Relaxed structures from a DFT study of the aqueous half-reaction [Co(OH)(H2O)5]²⁺ + H⁺ + e⁻ ⇌ [Co(H2O)6]²⁺

They can include metastable forms and fragments. Learned potentials proposed many of the starting structures.

A dissolved species (1 Co, 11 H and 6 O atoms, charge +2, singlet), relaxed in B3LYP-D4 in a continuum of water:
18
pbc="F F F"
Co 0.02 0.069 -0.018
O 0.138 0.176 -1.936
O -1.867 0.395 -0.182
O 1.921 -0.226 0.019
O -0.334 -1.873 -0.19
O 0.308 1.857 0.259
O -0.068 -0.132 1.893
H -0.08 -2.22 -1.063
H 2.196 -0.911 0.655
H -0.01 0.747 2.314
H -2.114 1.21 0.291
H 0.305 2.314 -0.597
H -0.555 0.734 -2.335
H 0.99 0.523 -2.26
H 0.129 -2.428 0.462
H 2.351 0.602 0.306
H -0.908 -0.519 2.202
H -2.424 -0.319 0.18

A dissolved species (1 Co, 11 H and 6 O atoms, charge +2, singlet), relaxed in B3LYP-D4 in a continuum of water:
18
pbc="F F F"
Co 0.052 -0.043 0.076
O -0.026 -1.8 0.856
O 1.792 -0.5 -0.608
O 0.252 1.688 -0.735
O 0.678 0.632 1.659
O -0.734 -0.791 -1.585
O -1.728 0.332 0.707
H 0.051 -1.728 1.825
H -0.87 -2.256 0.68
H 2.411 0.253 -0.64
H 2.236 -1.199 -0.095
H -0.469 1.934 -1.344
H 0.28 2.376 -0.045
H 1.642 0.524 1.688
H -0.126 -0.748 -2.344
H -1.561 -0.372 -1.882
H -2.197 1.003 0.176
H -1.681 0.694 1.611

A dissolved species (1 Co, 11 H and 6 O atoms, charge +2, singlet), relaxed in B3LYP-D4 in a continuum of water:
18
pbc="F F F"
Co -0.08 0.023 0.034
O -0.794 1.814 0.108
O 1.253 0.393 1.368
O 1.196 0.649 -1.346
O -1.289 -0.432 1.333
O -1.404 -0.385 -1.303
O 0.651 -1.749 -0.132
H -1.076 -0.94 -2.034
H -1.042 -1.29 1.714
H -1.489 1.847 0.792
H 1.626 -0.078 -1.831
H -0.017 -2.46 -0.14
H -0.136 2.485 0.37
H 1.828 1.149 1.148
H 1.265 -1.963 0.596
H 0.797 1.222 -2.024
H 0.841 0.597 2.228
H -2.13 -0.883 -0.883

A dissolved species (1 Co, 11 H and 6 O atoms, charge +2, quintet), relaxed in B3LYP-D4 in a continuum of water:
18
pbc="F F F"
Co -0.288 -0.25 -0.23
O 1.292 0.339 1.042
O 1.27 -0.985 -1.443
O -1.601 -0.713 -1.344
O -0.061 1.646 -1.035
O -0.229 -2.025 0.792
O -1.567 0.49 1.274
H 1.158 -0.795 -2.389
H -0.485 -2.004 1.73
H -0.317 2.384 -0.455
H -1.931 -0.079 -2.008
H 1.295 -0.072 1.923
H -1.143 1.131 1.87
H 0.824 1.861 -1.377
H 1.396 1.294 1.19
H 2.142 -0.625 -1.204
H 0.599 -2.533 0.739
H -2.356 0.939 0.925

A dissolved species (1 Co, 9 H and 5 O atoms, charge +2, quintet), relaxed in B3LYP-D4 in a continuum of water:
15
pbc="F F F"
Co -0.105 -0.236 0.319
O -1.761 1.023 0.305
O -0.71 -1.451 1.437
O 0.815 1.246 1.266
O 1.794 -1.015 0
O -0.44 -0.524 -1.605
H -1.593 1.921 -0.032
H -2.52 0.688 -0.204
H -1.153 -2.259 1.108
H 1.779 1.371 1.24
H 0.401 2.118 1.392
H 2.476 -0.378 -0.276
H 1.84 -1.747 -0.64
H -1.099 0.003 -2.091
H 0.277 -0.76 -2.22

A dissolved species (1 Co, 9 H and 5 O atoms, charge +2, quintet), relaxed in B3LYP-D4 in a continuum of water:
15
pbc="F F F"
Co 0.184 -0.373 -0.006
O -1.26 -0.8 -1.444
O 0.738 -2.022 0.254
O 1.142 0.573 -1.459
O 1.528 0.57 1.28
O -1.26 0.379 1.1
H -2.026 -1.299 -1.11
H -1.631 -0.027 -1.905
H 0.351 -2.581 0.957
H 1.79 1.275 -1.276
H 0.722 0.765 -2.316
H 1.578 1.538 1.192
H 1.366 0.402 2.225
H -1.076 1.055 1.777
H -2.147 0.545 0.732

A dissolved species (1 Co, 11 H and 6 O atoms, charge +2, quintet), relaxed in B3LYP-D4 in a continuum of water:
18
pbc="F F F"
Co -0.295 -0.308 0.088
O -1.86 -1.16 0.135
O -0.854 0.92 -1.488
O 0.583 -1.359 1.61
O 1.535 0.739 -0.034
O -0.828 1.157 1.509
O 0.638 -1.64 -1.249
H -2.588 -0.883 -0.452
H -0.298 0.864 -2.285
H -0.942 1.867 -1.283
H 1.359 -1.899 1.383
H 0.809 -0.867 2.418
H 2.025 0.823 0.802
H 1.495 1.634 -0.412
H -0.431 2.031 1.351
H -1.786 1.31 1.567
H 0.047 -1.985 -1.94
H 1.391 -1.245 -1.721

A dissolved species (1 Co, 9 H and 5 O atoms, charge +2, quintet), relaxed in B3LYP-D4 in a continuum of water:
15
pbc="F F F"
Co 0.15 0.215 -0.295
O 0.812 1.025 -1.707
O -0.251 -1.697 -0.662
O -1.861 0.607 -0.64
O -0.095 1.231 1.371
O 1.942 -0.418 0.547
H 1.053 1.972 -1.686
H -1.175 -2.002 -0.697
H 0.279 -2.395 -0.239
H -2.463 0.43 0.104
H -2.239 0.136 -1.403
H -0.952 1.574 1.678
H 0.511 1.183 2.131
H 1.888 -0.752 1.459
H 2.402 -1.109 0.039

A dissolved species (1 Co, 11 H and 6 O atoms, charge +2, quintet), relaxed in B3LYP-D4 in a continuum of water:
18
pbc="F F F"
Co -0.091 -0.347 -0.25
O -0.609 -1.311 -1.657
O -1.696 -0.914 0.99
O 0.484 0.836 1.402
O 1.019 -1.827 0.632
O 1.692 0.347 -1.14
O -1.117 1.353 -0.847
H 0.487 1.799 1.268
H 1.649 0.385 -2.11
H -0.565 2.093 -1.153
H -1.155 -0.91 -2.358
H 1.978 -1.682 0.694
H -2.556 -0.934 0.538
H -1.742 1.727 -0.203
H 0.727 -2.143 1.504
H 1.348 0.615 1.79
H 1.96 1.238 -0.854
H -1.813 -0.323 1.754

A dissolved species (1 Co, 9 H and 5 O atoms, charge +2, quintet), relaxed in B3LYP-D4 in a continuum of water:
15
pbc="F F F"
Co -0.285 -0.276 0.073
O -1.57 -1.449 0.325
O 0.158 -0.74 -1.902
O 1.495 -1.016 0.554
O -0.747 1.513 -0.613
O -0.268 0.57 1.971
H -2.475 -1.295 -0.009
H 0.715 -0.095 -2.372
H 0.592 -1.603 -2.027
H 2.163 -1.176 -0.136
H 1.961 -0.758 1.369
H -0.621 1.781 -1.541
H -0.681 2.307 -0.053
H -0.99 1.199 2.144
H 0.551 1.037 2.215

A dissolved species with 12 outer waters (1 Co, 35 H and 18 O atoms, charge +2, singlet), relaxed in B3LYP-D4 in a continuum of water:
54
pbc="F F F"
Co -0.127 0.083 -0.261
O -0.13 0.177 -2.19
O -2.038 0.258 -0.343
O 1.783 -0.208 -0.261
O -0.359 -1.85 -0.405
O 0.088 1.953 -0.153
O -0.138 -0.023 1.662
H 0.106 -2.193 -1.218
H 2.109 -0.63 0.585
H -0.368 0.85 2.062
H -2.431 0.961 0.246
H -0.446 2.345 -0.872
H -0.697 0.954 -2.441
H 0.772 0.388 -2.576
H 0.006 -2.376 0.358
H 2.284 0.637 -0.383
H -0.785 -0.703 2.036
H -2.502 -0.586 -0.099
O -3.791 3.208 -1.349
H -3.653 2.882 -0.431
H -4.574 2.734 -1.67
O -0.758 2.572 2.212
H -0.37 2.536 1.283
H -0.259 3.233 2.715
O 5.18 -2.419 1.405
H 5.841 -1.722 1.271
H 5.547 -2.972 2.113
O -3.189 2.156 1.153
H -2.426 2.454 1.706
H -3.868 1.839 1.768
O 2.691 -1.468 1.903
H 2.7 -0.941 2.717
H 3.619 -1.797 1.775
O 0.614 -3.22 1.691
H 0.905 -4.132 1.543
H 1.43 -2.688 1.86
O 0.852 -2.793 -2.609
H 0.889 -2.05 -3.233
H 1.78 -3.024 -2.449
O 2.178 0.938 -3.264
H 2.512 1.493 -2.524
H 2.838 0.235 -3.371
O -3.412 -1.947 0.427
H -3.346 -2.718 -0.161
H -4.363 -1.806 0.558
O 2.58 2.285 -0.89
H 3.121 2.904 -0.379
H 1.632 2.371 -0.571
O -1.671 -1.92 2.617
H -0.984 -2.594 2.43
H -2.342 -2.035 1.908
O -1.451 2.492 -2.518
H -1.233 3.132 -3.212
H -2.345 2.746 -2.169

A dissolved species with 12 outer waters (1 Co, 35 H and 18 O atoms, charge +2, quintet), relaxed in B3LYP-D4 in a continuum of water:
54
pbc="F F F"
Co -0.167 -0.888 -0.848
O 1.738 -1.656 -1.248
O 0.218 0.712 -2.17
O -0.297 -2.344 0.59
O 0.802 0.381 0.582
O -1.949 0.043 -0.155
O -1.055 -1.823 -2.094
H 0.591 -2.709 0.808
H -2.601 0.175 -0.903
H 2.197 -1.971 -0.433
H 1.167 0.713 -2.449
H -1.356 -1.342 -2.903
H 1.012 -0.059 1.452
H -1.758 0.948 0.2
H -0.702 -2.126 1.479
H 0.237 1.162 0.81
H 0.019 1.646 -1.888
H 2.331 -1.011 -1.705
O -1.008 2.365 0.818
H -0.791 2.917 0.025
H -1.287 2.957 1.532
O 1.328 -0.81 2.928
H 1.63 -0.258 3.665
H 0.419 -1.126 3.158
O -3.439 -0.597 2.143
H -2.99 -0.388 1.293
H -3.702 0.264 2.504
O 2.377 -2.65 1.194
H 2.926 -3.385 1.507
H 2.229 -2.049 1.959
O 3.124 1.725 -0.153
H 3.822 1.597 0.506
H 2.337 1.228 0.177
O 2.342 4.146 -1.168
H 2.426 4.855 -0.512
H 2.694 3.336 -0.725
O -1.702 0.021 -4.044
H -0.92 0.462 -3.647
H -1.58 0.035 -5.005
O -3.676 0.355 -2.165
H -3.091 0.32 -2.956
H -4.078 1.237 -2.181
O -1.78 -4.13 4.393
H -1.079 -4.402 5.008
H -1.875 -4.882 3.787
O -1.181 -1.808 3.045
H -2.033 -1.333 2.881
H -1.402 -2.636 3.534
O -0.18 3.302 -1.531
H -0.665 3.842 -2.173
H 0.728 3.704 -1.441
O 2.897 0.432 -2.507
H 3.218 0.971 -1.743
H 3.532 0.536 -3.23
